Relaxed surfaces of GaTaW11S18Se6 (P63/mcm)

Miller indices refer to the conventional cell with roughly a = 11.1 Å, c = 13.9 Å. A slab's termination, or an adsorbate's site, needn't be the most stable one. Unless it was free, the lattice is the bulk crystal's, which may come from another functional.

A (11-20) slab (6 Ga, 108 S, 36 Se, 6 Ta and 66 W atoms), relaxed in r2SCAN+rVV10 with the first 90 atoms held:
222
Lattice="13.8385 0 0 0 19.2905 0 0 0 31.6745" pbc="T T F"
S 1.909 9.645 12.183
S 5.01 9.645 12.183
W 3.46 1.635 13.032
W 10.379 1.612 13.019
W 10.379 4.851 13.037
W 10.379 14.44 13.037
W 3.46 17.655 13.032
W 10.379 17.679 13.019
W 3.46 4.794 13.069
W 3.46 8.034 13.087
W 10.379 8.01 13.074
W 3.46 11.257 13.087
W 10.379 11.28 13.074
W 3.46 14.496 13.069
S 8.828 0 13.923
S 11.93 0 13.923
Se 8.681 3.227 13.974
Se 12.077 3.227 13.974
S 8.823 6.425 13.993
S 11.935 6.425 13.993
Se 8.681 9.645 13.995
Se 12.077 9.645 13.995
S 8.823 12.865 13.993
S 11.935 12.865 13.993
Se 8.681 16.064 13.974
Se 12.077 16.064 13.974
S 1.909 1.658 14.88
S 5.01 1.658 14.88
S 1.903 4.835 14.911
S 5.016 4.835 14.911
S 1.903 8.03 14.919
S 5.016 8.03 14.919
S 1.903 11.261 14.919
S 5.016 11.261 14.919
S 1.903 14.455 14.911
S 5.016 14.455 14.911
S 1.909 17.633 14.88
S 5.01 17.633 14.88
Ga 0 0 15.837
Ta 3.46 0 15.837
Ga 6.919 0 15.837
Ta 10.379 0 15.837
W 3.46 3.247 15.824
W 3.46 6.43 15.837
W 10.379 6.43 15.837
W 3.46 9.645 15.805
W 3.46 12.86 15.837
W 10.379 12.86 15.837
W 3.46 16.044 15.824
W 10.379 3.247 15.851
W 10.379 9.645 15.87
W 10.379 16.044 15.851
S 8.828 1.658 16.794
S 11.93 1.658 16.794
S 8.823 4.835 16.764
S 11.935 4.835 16.764
S 8.823 8.03 16.755
S 11.935 8.03 16.755
S 8.823 11.261 16.755
S 11.935 11.261 16.755
S 8.823 14.455 16.764
S 11.935 14.455 16.764
S 8.828 17.633 16.794
S 11.93 17.633 16.794
Se 1.761 3.227 17.7
Se 5.158 3.227 17.7
S 1.903 6.425 17.682
S 5.016 6.425 17.682
Se 1.761 9.645 17.68
Se 5.158 9.645 17.68
S 1.903 12.865 17.682
S 5.016 12.865 17.682
Se 1.761 16.064 17.7
Se 5.158 16.064 17.7
S 1.909 0 17.752
S 5.01 0 17.752
W 10.379 1.635 18.642
W 10.379 4.794 18.605
W 3.46 4.851 18.638
W 3.46 8.01 18.601
W 10.379 8.034 18.587
W 3.46 11.28 18.601
W 10.379 11.257 18.587
W 3.46 14.44 18.638
W 10.379 14.496 18.605
W 10.379 17.655 18.642
W 3.46 1.612 18.656
W 3.46 17.679 18.656
S 8.828 9.645 19.492
S 11.93 9.645 19.492
S 8.729 9.645 6.749
S 12.028 9.645 6.749
W 10.379 1.959 7.738
W 10.379 17.332 7.738
W 10.379 4.572 7.813
W 10.379 14.718 7.813
W 10.379 8.416 7.865
W 10.379 10.875 7.865
Se 8.736 0 8.172
Se 12.022 0 8.172
Se 8.699 6.461 8.216
Se 12.058 6.461 8.216
Se 8.699 12.829 8.216
Se 12.058 12.829 8.216
S 8.609 3.222 8.555
S 12.149 3.222 8.555
S 8.609 16.069 8.555
S 12.149 16.069 8.555
S 1.998 8.013 9.15
S 4.921 8.013 9.15
S 1.998 11.278 9.15
S 4.921 11.278 9.15
S 1.935 1.616 9.303
S 4.984 1.616 9.303
S 1.924 4.794 9.347
S 4.995 4.794 9.347
S 1.924 14.496 9.347
S 4.995 14.496 9.347
S 1.935 17.674 9.303
S 4.984 17.674 9.303
Ga 0.426 9.645 10.007
Ga 6.493 9.645 10.007
W 3.46 0 10.199
Ta 3.46 9.645 10.245
W 10.379 0 10.278
W 3.46 3.183 10.254
W 10.379 3.214 10.251
W 3.46 6.334 10.256
W 10.379 6.466 10.266
Ta 10.379 9.645 10.332
W 10.379 12.825 10.266
W 3.46 12.957 10.256
W 3.46 16.107 10.254
W 10.379 16.076 10.251
S 8.833 1.581 11.182
S 11.925 1.581 11.182
S 8.844 4.869 11.189
S 11.914 4.869 11.189
S 8.795 8.016 11.217
S 11.963 8.016 11.217
S 8.795 11.275 11.217
S 11.963 11.275 11.217
S 8.844 14.422 11.189
S 11.914 14.422 11.189
S 8.833 17.71 11.182
S 11.925 17.71 11.182
Se 1.77 0 12.085
Se 5.149 0 12.085
S 1.91 3.212 12.11
S 5.009 3.212 12.11
Se 1.766 6.417 12.124
Se 5.153 6.417 12.124
Se 1.766 12.874 12.124
Se 5.153 12.874 12.124
S 1.91 16.078 12.11
S 5.009 16.078 12.11
Se 8.689 0 19.59
Se 12.069 0 19.59
S 8.83 3.212 19.564
S 11.928 3.212 19.564
Se 8.685 6.417 19.551
Se 12.073 6.417 19.551
Se 8.685 12.874 19.551
Se 12.073 12.874 19.551
S 8.83 16.078 19.564
S 11.928 16.078 19.564
S 1.914 1.581 20.492
S 5.006 1.581 20.492
S 1.925 4.869 20.486
S 4.994 4.869 20.486
S 1.875 8.016 20.458
S 5.044 8.016 20.458
S 1.875 11.275 20.458
S 5.044 11.275 20.458
S 1.925 14.422 20.486
S 4.994 14.422 20.486
S 1.914 17.71 20.492
S 5.006 17.71 20.492
Ta 3.46 9.645 21.342
W 3.46 0 21.397
W 3.46 3.214 21.423
W 10.379 3.183 21.421
W 10.379 6.334 21.418
W 3.46 6.466 21.408
Ta 10.379 9.645 21.43
W 3.46 12.825 21.408
W 10.379 12.957 21.418
W 3.46 16.076 21.423
W 10.379 16.107 21.421
W 10.379 0 21.475
Ga 7.346 9.645 21.667
Ga 13.412 9.645 21.667
S 8.844 4.794 22.328
S 11.914 4.794 22.328
S 8.844 14.496 22.328
S 11.914 14.496 22.328
S 8.854 1.616 22.371
S 11.904 1.616 22.371
S 8.854 17.674 22.371
S 11.904 17.674 22.371
S 8.917 8.013 22.525
S 11.841 8.013 22.525
S 8.917 11.278 22.525
S 11.841 11.278 22.525
S 1.69 3.222 23.12
S 5.23 3.222 23.12
S 1.69 16.069 23.12
S 5.23 16.069 23.12
Se 1.817 0 23.502
Se 5.103 0 23.502
Se 1.78 6.461 23.458
Se 5.139 6.461 23.458
Se 1.78 12.829 23.458
Se 5.139 12.829 23.458
W 3.46 8.416 23.81
W 3.46 10.875 23.81
W 3.46 1.959 23.936
W 3.46 4.572 23.862
W 3.46 14.718 23.862
W 3.46 17.332 23.936
S 1.81 9.645 24.926
S 5.109 9.645 24.926

A (11-20) slab (6 Ga, 108 S, 36 Se, 6 Ta and 66 W atoms), relaxed in r2SCAN+rVV10 with the first 74 atoms held:
222
Lattice="13.8385 0 0 0 19.2905 0 0 0 30.7206" pbc="T T F"
S 1.909 1.658 13.019
S 5.01 1.658 13.019
S 1.903 4.835 13.05
S 5.016 4.835 13.05
S 1.903 14.455 13.05
S 5.016 14.455 13.05
S 1.909 17.633 13.019
S 5.01 17.633 13.019
S 1.903 8.03 13.058
S 5.016 8.03 13.058
S 1.903 11.261 13.058
S 5.016 11.261 13.058
W 3.46 9.645 13.943
Ga 0 0 13.976
Ta 3.46 0 13.976
Ga 6.919 0 13.976
Ta 10.379 0 13.976
W 3.46 3.247 13.962
W 10.379 3.247 13.989
W 3.46 6.43 13.976
W 10.379 6.43 13.976
W 10.379 9.645 14.008
W 3.46 12.86 13.976
W 10.379 12.86 13.976
W 3.46 16.044 13.962
W 10.379 16.044 13.989
S 8.828 1.658 14.933
S 11.93 1.658 14.933
S 8.823 4.835 14.902
S 11.935 4.835 14.902
S 8.823 8.03 14.894
S 11.935 8.03 14.894
S 8.823 11.261 14.894
S 11.935 11.261 14.894
S 8.823 14.455 14.902
S 11.935 14.455 14.902
S 8.828 17.633 14.933
S 11.93 17.633 14.933
Se 1.761 3.227 15.839
Se 5.158 3.227 15.839
S 1.903 6.425 15.82
S 5.016 6.425 15.82
Se 1.761 9.645 15.819
Se 5.158 9.645 15.819
S 1.903 12.865 15.82
S 5.016 12.865 15.82
Se 1.761 16.064 15.839
Se 5.158 16.064 15.839
S 1.909 0 15.89
S 5.01 0 15.89
W 10.379 4.794 16.744
W 3.46 8.01 16.74
W 10.379 8.034 16.726
W 3.46 11.28 16.74
W 10.379 11.257 16.726
W 10.379 14.496 16.744
W 3.46 1.612 16.794
W 10.379 1.635 16.781
W 3.46 4.851 16.777
W 3.46 14.44 16.777
W 3.46 17.679 16.794
W 10.379 17.655 16.781
S 8.828 9.645 17.63
S 11.93 9.645 17.63
Se 8.681 0 17.702
Se 12.077 0 17.702
S 8.823 3.22 17.7
S 11.935 3.22 17.7
Se 8.681 6.418 17.682
Se 12.077 6.418 17.682
Se 8.681 12.872 17.682
Se 12.077 12.872 17.682
S 8.823 16.071 17.7
S 11.935 16.071 17.7
S 1.983 7.999 7.276
S 4.937 7.999 7.276
S 1.983 11.292 7.276
S 4.937 11.292 7.276
S 1.945 1.612 7.45
S 4.975 1.612 7.45
S 1.945 17.678 7.45
S 4.975 17.678 7.45
S 1.927 4.786 7.49
S 4.992 4.786 7.49
S 1.927 14.504 7.49
S 4.992 14.504 7.49
Ga 0.389 9.645 8.081
Ga 6.53 9.645 8.081
Ta 3.46 9.645 8.336
W 3.46 0 8.363
W 3.46 3.185 8.408
W 3.46 6.342 8.386
W 3.46 12.948 8.386
W 3.46 16.105 8.408
W 10.379 0 8.649
Ta 10.379 9.645 8.623
W 10.379 3.329 8.705
W 10.379 6.259 8.725
W 10.379 13.031 8.725
W 10.379 15.962 8.705
S 8.769 1.625 9.265
S 11.989 1.625 9.265
S 8.645 4.797 9.277
S 12.113 4.797 9.277
S 8.764 7.97 9.264
S 11.994 7.97 9.264
S 8.764 11.321 9.264
S 11.994 11.321 9.264
S 8.645 14.493 9.277
S 12.113 14.493 9.277
S 8.769 17.665 9.265
S 11.989 17.665 9.265
Se 1.764 0 10.239
Se 5.155 0 10.239
S 1.912 3.214 10.262
S 5.007 3.214 10.262
Se 1.77 6.424 10.257
Se 5.149 6.424 10.257
S 1.898 9.645 10.268
S 5.021 9.645 10.268
Se 1.77 12.867 10.257
Se 5.149 12.867 10.257
S 1.912 16.077 10.262
S 5.007 16.077 10.262
W 10.379 1.64 11.125
W 10.379 4.831 11.144
W 10.379 8.011 11.145
W 10.379 11.28 11.145
W 10.379 14.459 11.144
W 10.379 17.651 11.125
W 3.46 1.629 11.184
W 3.46 4.802 11.212
W 3.46 8.043 11.208
W 3.46 11.248 11.208
W 3.46 14.489 11.212
W 3.46 17.662 11.184
S 8.848 0 12.052
S 11.91 0 12.052
Se 8.679 3.227 12.121
Se 12.078 3.227 12.121
S 8.838 6.426 12.116
S 11.919 6.426 12.116
Se 8.696 9.645 12.114
Se 12.061 9.645 12.114
S 8.838 12.865 12.116
S 11.919 12.865 12.116
Se 8.679 16.064 12.121
Se 12.078 16.064 12.121
S 1.919 1.587 18.643
S 5 1.587 18.643
S 1.929 4.862 18.628
S 4.991 4.862 18.628
S 1.871 8.025 18.6
S 5.048 8.025 18.6
S 1.871 11.266 18.6
S 5.048 11.266 18.6
S 1.929 14.428 18.628
S 4.991 14.428 18.628
S 1.919 17.703 18.643
S 5 17.703 18.643
W 10.379 3.211 19.542
W 3.46 6.475 19.536
Ta 3.46 9.645 19.49
Ta 10.379 9.645 19.529
W 3.46 12.815 19.536
W 10.379 16.079 19.542
W 3.46 0 19.554
W 10.379 0 19.564
W 3.46 3.219 19.593
W 10.379 6.395 19.561
W 10.379 12.895 19.561
W 3.46 16.072 19.593
S 8.823 1.612 20.463
S 11.935 1.612 20.463
S 8.818 4.802 20.457
S 11.94 4.802 20.457
S 8.812 8.036 20.491
S 11.946 8.036 20.491
S 8.812 11.255 20.491
S 11.946 11.255 20.491
S 8.818 14.489 20.457
S 11.94 14.489 20.457
S 8.823 17.678 20.463
S 11.935 17.678 20.463
S 1.657 3.234 21.321
S 5.263 3.234 21.321
S 1.657 16.056 21.321
S 5.263 16.056 21.321
Se 1.773 6.494 21.582
Se 5.146 6.494 21.582
Se 1.773 12.796 21.582
Se 5.146 12.796 21.582
Se 1.813 0 21.66
Se 5.106 0 21.66
Ga 7.105 9.645 21.806
Ga 13.652 9.645 21.806
W 3.46 8.407 21.933
W 3.46 10.884 21.933
W 3.46 4.58 21.976
W 3.46 14.711 21.976
W 3.46 1.961 22.067
W 3.46 17.329 22.067
W 10.379 1.551 22.29
W 10.379 4.862 22.28
W 10.379 7.946 22.33
W 10.379 11.345 22.33
W 10.379 14.429 22.28
W 10.379 17.74 22.29
S 8.845 0 23.233
S 11.913 0 23.233
S 8.827 6.41 23.226
S 11.93 6.41 23.226
S 1.844 9.645 23.166
S 5.075 9.645 23.166
S 8.827 12.881 23.226
S 11.93 12.881 23.226
Se 8.833 3.205 23.403
Se 11.925 3.205 23.403
Se 8.833 16.085 23.403
Se 11.925 16.085 23.403
Se 8.881 9.645 23.542
Se 11.877 9.645 23.542

A (11-20) slab (6 Ga, 108 S, 36 Se, 6 Ta and 66 W atoms), relaxed in r2SCAN+rVV10 with the first 74 atoms held:
222
Lattice="13.8385 0 0 0 19.2905 0 0 0 30.7206" pbc="T T F"
S 1.909 1.658 13.019
S 5.01 1.658 13.019
S 1.903 4.835 13.05
S 5.016 4.835 13.05
S 1.903 14.455 13.05
S 5.016 14.455 13.05
S 1.909 17.633 13.019
S 5.01 17.633 13.019
S 1.903 8.03 13.058
S 5.016 8.03 13.058
S 1.903 11.261 13.058
S 5.016 11.261 13.058
W 3.46 9.645 13.943
Ga 0 0 13.976
Ta 3.46 0 13.976
Ga 6.919 0 13.976
Ta 10.379 0 13.976
W 3.46 3.247 13.962
W 10.379 3.247 13.989
W 3.46 6.43 13.976
W 10.379 6.43 13.976
W 10.379 9.645 14.008
W 3.46 12.86 13.976
W 10.379 12.86 13.976
W 3.46 16.044 13.962
W 10.379 16.044 13.989
S 8.828 1.658 14.933
S 11.93 1.658 14.933
S 8.823 4.835 14.902
S 11.935 4.835 14.902
S 8.823 8.03 14.894
S 11.935 8.03 14.894
S 8.823 11.261 14.894
S 11.935 11.261 14.894
S 8.823 14.455 14.902
S 11.935 14.455 14.902
S 8.828 17.633 14.933
S 11.93 17.633 14.933
Se 1.761 3.227 15.839
Se 5.158 3.227 15.839
S 1.903 6.425 15.82
S 5.016 6.425 15.82
Se 1.761 9.645 15.819
Se 5.158 9.645 15.819
S 1.903 12.865 15.82
S 5.016 12.865 15.82
Se 1.761 16.064 15.839
Se 5.158 16.064 15.839
S 1.909 0 15.89
S 5.01 0 15.89
W 10.379 4.794 16.744
W 3.46 8.01 16.74
W 10.379 8.034 16.726
W 3.46 11.28 16.74
W 10.379 11.257 16.726
W 10.379 14.496 16.744
W 3.46 1.612 16.794
W 10.379 1.635 16.781
W 3.46 4.851 16.777
W 3.46 14.44 16.777
W 3.46 17.679 16.794
W 10.379 17.655 16.781
S 8.828 9.645 17.63
S 11.93 9.645 17.63
Se 8.681 0 17.702
Se 12.077 0 17.702
S 8.823 3.22 17.7
S 11.935 3.22 17.7
Se 8.681 6.418 17.682
Se 12.077 6.418 17.682
Se 8.681 12.872 17.682
Se 12.077 12.872 17.682
S 8.823 16.071 17.7
S 11.935 16.071 17.7
S 1.989 7.994 7.272
S 4.931 7.994 7.272
S 1.989 11.297 7.272
S 4.931 11.297 7.272
S 1.958 1.615 7.445
S 4.961 1.615 7.445
S 1.958 17.676 7.445
S 4.961 17.676 7.445
S 1.944 4.782 7.479
S 4.975 4.782 7.479
S 1.944 14.509 7.479
S 4.975 14.509 7.479
S 8.709 4.869 7.782
S 12.049 4.869 7.782
S 8.709 14.422 7.782
S 12.049 14.422 7.782
Ga 0.365 9.645 8.019
Ga 6.554 9.645 8.019
Ta 3.46 9.645 8.332
W 3.46 0 8.373
W 3.46 3.189 8.422
W 3.46 6.35 8.388
W 3.46 12.941 8.388
W 3.46 16.101 8.422
W 10.379 3.651 8.813
Ta 10.379 9.645 8.775
W 10.379 15.639 8.813
W 10.379 6.098 8.94
W 10.379 13.192 8.94
S 8.819 1.794 9.261
S 11.939 1.794 9.261
S 8.771 7.944 9.303
S 11.987 7.944 9.303
S 8.771 11.346 9.303
S 11.987 11.346 9.303
S 8.819 17.496 9.261
S 11.939 17.496 9.261
W 10.379 0 9.66
Se 1.756 0 10.238
Se 5.163 0 10.238
S 1.906 3.214 10.267
S 5.013 3.214 10.267
Se 1.764 6.421 10.255
Se 5.155 6.421 10.255
S 1.898 9.645 10.262
S 5.021 9.645 10.262
Se 1.764 12.87 10.255
Se 5.155 12.87 10.255
S 1.906 16.077 10.267
S 5.013 16.077 10.267
W 3.46 1.627 11.18
W 10.379 2.002 11.233
W 3.46 4.801 11.21
W 3.46 8.042 11.204
W 10.379 8.031 11.237
W 3.46 11.249 11.204
W 10.379 11.26 11.237
W 3.46 14.49 11.21
W 10.379 17.288 11.233
W 3.46 17.663 11.18
W 10.379 4.986 11.254
W 10.379 14.305 11.254
S 8.917 0 11.869
S 11.84 0 11.869
Se 8.571 3.384 12.14
Se 12.187 3.384 12.14
S 8.781 6.483 12.149
S 11.977 6.483 12.149
S 8.781 12.808 12.149
S 11.977 12.808 12.149
Se 8.571 15.906 12.14
Se 12.187 15.906 12.14
Se 8.663 9.645 12.151
Se 12.095 9.645 12.151
S 1.921 1.587 18.644
S 4.998 1.587 18.644
S 1.927 4.861 18.624
S 4.992 4.861 18.624
S 1.872 8.025 18.597
S 5.048 8.025 18.597
S 1.872 11.266 18.597
S 5.048 11.266 18.597
S 1.927 14.429 18.624
S 4.992 14.429 18.624
S 1.921 17.704 18.644
S 4.998 17.704 18.644
W 10.379 3.211 19.542
W 3.46 6.475 19.532
Ta 3.46 9.645 19.481
Ta 10.379 9.645 19.53
W 3.46 12.816 19.532
W 10.379 16.079 19.542
W 3.46 0 19.56
W 10.379 0 19.564
W 3.46 3.222 19.591
W 10.379 6.397 19.565
W 10.379 12.893 19.565
W 3.46 16.068 19.591
S 8.824 1.612 20.464
S 11.934 1.612 20.464
S 8.818 4.803 20.458
S 11.939 4.803 20.458
S 8.81 8.043 20.5
S 11.948 8.043 20.5
S 8.81 11.248 20.5
S 11.948 11.248 20.5
S 8.818 14.488 20.458
S 11.939 14.488 20.458
S 8.824 17.679 20.464
S 11.934 17.679 20.464
S 1.662 3.238 21.312
S 5.257 3.238 21.312
S 1.662 16.052 21.312
S 5.257 16.052 21.312
Se 1.77 6.503 21.565
Se 5.149 6.503 21.565
Se 1.77 12.788 21.565
Se 5.149 12.788 21.565
Se 1.81 0 21.66
Se 5.109 0 21.66
Ga 7.116 9.645 21.846
Ga 13.642 9.645 21.846
W 3.46 8.403 21.918
W 3.46 10.887 21.918
W 3.46 4.582 21.975
W 3.46 14.708 21.975
W 3.46 1.957 22.062
W 3.46 17.334 22.062
W 10.379 1.552 22.294
W 10.379 4.858 22.284
W 10.379 7.942 22.343
W 10.379 11.349 22.343
W 10.379 14.433 22.284
W 10.379 17.738 22.294
S 8.846 0 23.236
S 11.912 0 23.236
S 8.827 6.41 23.231
S 11.931 6.41 23.231
S 1.851 9.645 23.166
S 5.068 9.645 23.166
S 8.827 12.881 23.231
S 11.931 12.881 23.231
Se 8.825 3.207 23.395
Se 11.933 3.207 23.395
Se 8.825 16.084 23.395
Se 11.933 16.084 23.395
Se 8.889 9.645 23.563
Se 11.868 9.645 23.563

A (21-30) slab (8 Ga, 144 S, 48 Se, 8 Ta and 88 W atoms), relaxed in r2SCAN+rVV10:
296
Lattice="13.8385 0 0 0 29.4668 0 0 0 29.4836" pbc="T T F"
S 3.018 25.268 6.48
S 10.647 7.667 7.289
S 4.643 11.172 7.492
S 1.577 11.112 7.64
W 3.173 15.115 7.739
S 4.574 22.397 7.724
S 8.879 2.833 7.804
Se 4.553 7.821 7.753
S 12.203 2.853 7.898
Se 9.718 18.978 7.868
S 1.544 22.374 7.92
Se 1.507 7.82 8.025
Se 12.034 18.689 8.019
W 10.54 1.348 8.101
W 3.193 26.704 8.181
S 4.554 19.092 8.308
S 9.038 28.831 8.336
W 3.198 12.756 8.425
W 10.625 27.014 8.401
S 12.118 28.901 8.434
S 4.792 4.654 8.535
S 1.587 19.158 8.527
S 1.722 4.636 8.628
W 10.641 13.149 8.604
S 8.957 14.587 8.619
W 3.096 9.656 8.716
S 12.374 14.523 8.704
Ga 6.346 20.913 8.701
W 3.18 24.311 8.724
W 10.588 9.335 8.894
Se 1.719 1.376 9.037
Se 4.988 1.419 8.993
W 10.702 24.441 8.957
Se 8.934 11.242 9.132
Ta 3.208 20.958 9.101
Se 12.261 11.202 9.241
S 4.768 15.933 9.158
Ga 0.142 20.969 9.154
W 3.185 6.341 9.256
S 1.663 15.937 9.254
S 8.847 25.813 9.343
W 10.543 6.684 9.438
Ta 10.906 20.788 9.492
S 12.388 25.939 9.48
S 4.873 27.597 9.532
W 3.373 3.232 9.707
W 10.507 3.383 9.673
S 9.23 22.653 9.692
S 1.719 27.621 9.719
W 3.217 17.747 9.842
S 12.28 22.842 9.917
S 8.868 8.233 10.046
S 1.627 12.993 10.149
S 4.852 13.003 10.051
S 12.201 8.198 10.156
W 10.775 18.024 10.193
W 3.345 29.441 10.244
Se 8.773 5.087 10.285
Se 5.054 24.48 10.282
Se 12.22 5.064 10.401
S 4.787 9.843 10.422
W 10.506 29.305 10.368
Se 1.552 24.522 10.517
S 1.694 9.837 10.63
W 10.632 14.892 10.559
W 3.259 14.694 10.655
S 9.172 19.676 10.732
S 8.986 1.76 10.811
S 11.965 1.778 10.921
S 4.849 21.292 10.908
S 4.847 6.718 10.973
S 12.364 19.59 10.995
W 3.36 26.259 11.001
S 1.752 6.693 11.145
S 9.085 16.606 11.143
S 1.759 21.328 11.088
W 10.528 26.239 11.101
W 3.278 11.552 11.22
W 10.539 11.667 11.164
S 12.23 16.503 11.311
S 4.918 3.561 11.518
Se 5.021 18.112 11.542
S 1.85 3.514 11.583
W 3.36 23.082 11.609
Se 8.764 28.027 11.615
W 3.321 8.432 11.714
S 9.02 13.467 11.734
Se 1.612 18.131 11.724
W 10.477 8.54 11.791
S 12.084 13.405 11.845
W 10.613 23.142 11.755
Se 12.181 28.086 11.751
S 4.968 0.243 12.024
S 1.888 0.23 12.158
W 3.372 5.28 12.236
W 10.432 5.359 12.241
W 3.355 19.889 12.21
S 8.936 10.328 12.341
S 8.992 24.827 12.311
Ga 6.932 2.093 12.444
S 12.023 10.285 12.445
S 4.905 15.037 12.361
S 1.761 15.053 12.486
S 12.057 24.917 12.461
W 10.623 20.036 12.567
Ga 13.832 2.071 12.739
S 5.025 26.598 12.689
Ta 3.445 2.042 12.767
Ta 10.399 2.138 12.8
S 8.884 7.093 12.902
S 1.89 26.603 12.863
S 11.963 7.065 13.008
Se 5.061 11.889 12.971
W 3.368 16.775 12.955
Se 8.861 21.793 12.967
Se 1.644 11.889 13.111
W 10.569 16.91 13.051
Se 12.261 21.857 13.177
S 5.029 23.421 13.299
S 8.83 3.947 13.366
W 3.487 28.32 13.352
S 11.938 3.938 13.479
S 4.941 8.762 13.474
S 1.912 23.452 13.487
W 10.396 28.404 13.517
S 1.837 8.74 13.6
W 3.371 13.668 13.62
W 10.492 13.728 13.634
S 8.991 18.64 13.645
S 12.093 18.62 13.84
S 5.007 20.248 13.929
S 8.806 0.693 13.996
Se 5.141 5.6 14.01
W 3.518 25.197 13.954
S 11.909 0.711 14.122
Se 1.742 5.555 14.142
S 1.915 20.3 14.1
W 3.402 10.466 14.226
W 10.425 10.607 14.211
Se 8.801 15.513 14.2
W 10.424 25.276 14.204
Se 12.176 15.469 14.363
S 5.067 2.414 14.583
W 3.524 22.032 14.575
S 1.953 2.372 14.702
W 3.445 7.349 14.717
S 5.008 17.153 14.676
S 8.812 26.998 14.67
W 10.364 7.384 14.767
S 8.872 12.361 14.781
S 1.893 17.202 14.814
S 11.927 27.048 14.808
S 11.986 12.319 14.901
W 10.443 22.168 14.908
Se 5.257 28.731 15.121
W 3.506 4.127 15.273
W 10.321 4.267 15.257
Se 8.662 9.178 15.341
W 3.505 18.924 15.28
Se 1.881 28.687 15.283
S 4.99 14.022 15.361
S 8.834 23.9 15.383
Se 12.06 9.134 15.473
S 1.887 14.041 15.487
W 10.437 19.003 15.529
S 11.927 23.952 15.554
S 5.174 25.58 15.644
W 3.573 1.005 15.85
S 2.072 25.56 15.839
W 10.29 1.065 15.863
S 8.756 5.994 15.884
S 11.86 5.971 16.009
S 5.018 10.795 16.005
W 3.477 15.796 15.966
S 8.831 20.748 15.996
S 1.911 10.786 16.117
W 10.406 15.88 16.132
S 11.949 20.779 16.184
Se 5.341 22.343 16.306
Se 8.563 2.845 16.373
W 3.649 27.29 16.433
Se 11.98 2.845 16.512
S 5.044 7.669 16.475
Se 1.942 22.407 16.517
W 10.287 27.425 16.529
S 1.965 7.64 16.582
S 8.809 17.597 16.62
Ta 3.48 12.596 16.683
Ga 6.912 12.662 16.745
Ta 10.364 12.691 16.716
S 11.945 17.602 16.795
W 3.704 24.164 16.916
S 5.104 4.448 17.038
Ga 0.013 12.641 17.04
S 5.138 19.283 17.023
S 8.68 29.147 16.997
S 2.017 4.405 17.142
S 11.824 29.163 17.123
W 3.513 9.374 17.243
W 10.291 9.453 17.248
S 2.072 19.373 17.173
S 8.808 14.503 17.325
W 10.275 24.311 17.274
S 11.887 14.491 17.46
S 5.165 1.329 17.638
S 2.1 1.267 17.75
W 3.558 6.193 17.693
Se 5.261 16.114 17.732
W 3.694 21.058 17.729
W 10.24 6.301 17.77
Se 8.532 26.069 17.76
S 8.77 11.219 17.901
Se 1.845 16.173 17.869
W 10.279 21.118 17.874
Se 11.94 26.088 17.942
S 11.837 11.173 17.965
S 5.311 27.697 18.173
W 3.62 3.066 18.32
W 10.197 3.182 18.264
S 8.671 8.041 18.338
S 2.166 27.594 18.341
W 3.609 17.962 18.383
S 8.678 22.872 18.396
S 11.766 8.015 18.51
W 10.279 17.942 18.482
S 5.444 24.611 18.488
S 5.045 12.956 18.562
S 11.769 22.908 18.575
S 2.067 12.973 18.673
W 10.178 0.039 18.828
S 2.253 24.525 18.752
S 8.613 4.896 18.853
W 3.713 29.308 18.925
Se 8.471 19.678 18.966
S 11.707 4.891 19.062
Se 5.301 9.67 19.082
W 3.587 14.896 19.116
Se 1.854 9.647 19.199
W 10.264 14.76 19.24
Se 11.973 19.72 19.202
S 8.546 1.741 19.334
S 5.281 6.535 19.327
W 3.856 26.176 19.291
S 11.771 1.731 19.432
S 1.949 6.501 19.438
S 5.36 21.358 19.567
W 10.136 26.453 19.642
W 3.588 11.35 19.81
W 10.292 11.501 19.776
S 8.638 16.579 19.764
S 2.31 21.548 19.791
W 3.624 8.05 20.045
S 11.793 16.604 19.951
S 5.468 18.261 20.004
Ta 3.987 23.412 19.991
S 1.927 18.387 20.141
Se 5.341 3.532 20.243
W 10.104 8.392 20.227
S 8.582 28.263 20.229
Ga 7.062 23.231 20.33
S 11.687 28.267 20.326
Se 2.015 3.492 20.351
Se 8.639 13.357 20.447
Ta 10.128 23.242 20.382
Se 11.907 13.314 20.491
W 3.782 19.759 20.526
W 3.669 5.398 20.589
S 5.455 0.211 20.779
W 10.015 5.078 20.768
W 10.1 19.89 20.76
Ga 13.265 23.287 20.783
S 2.038 0.146 20.865
W 3.722 1.585 20.879
S 8.642 10.097 20.856
S 11.711 10.08 20.948
S 5.199 15.299 21.05
S 8.506 25.042 20.956
W 10.117 1.978 21.059
S 2.119 15.369 21.148
W 3.706 17.186 21.083
S 11.473 25.108 21.176
W 10.112 17.496 21.303
W 3.621 13.386 21.382
Se 8.426 6.913 21.459
Se 5.115 25.511 21.464
S 5.284 11.881 21.586
S 8.463 21.826 21.563
Se 2.799 25.222 21.615
Se 11.472 6.913 21.731
S 1.96 11.9 21.679
W 10.092 29.085 21.744
S 8.496 3.621 21.844
S 11.494 21.803 21.759
S 11.562 3.561 21.992
S 3.727 7.067 22.195
S 9.937 18.932 23.004
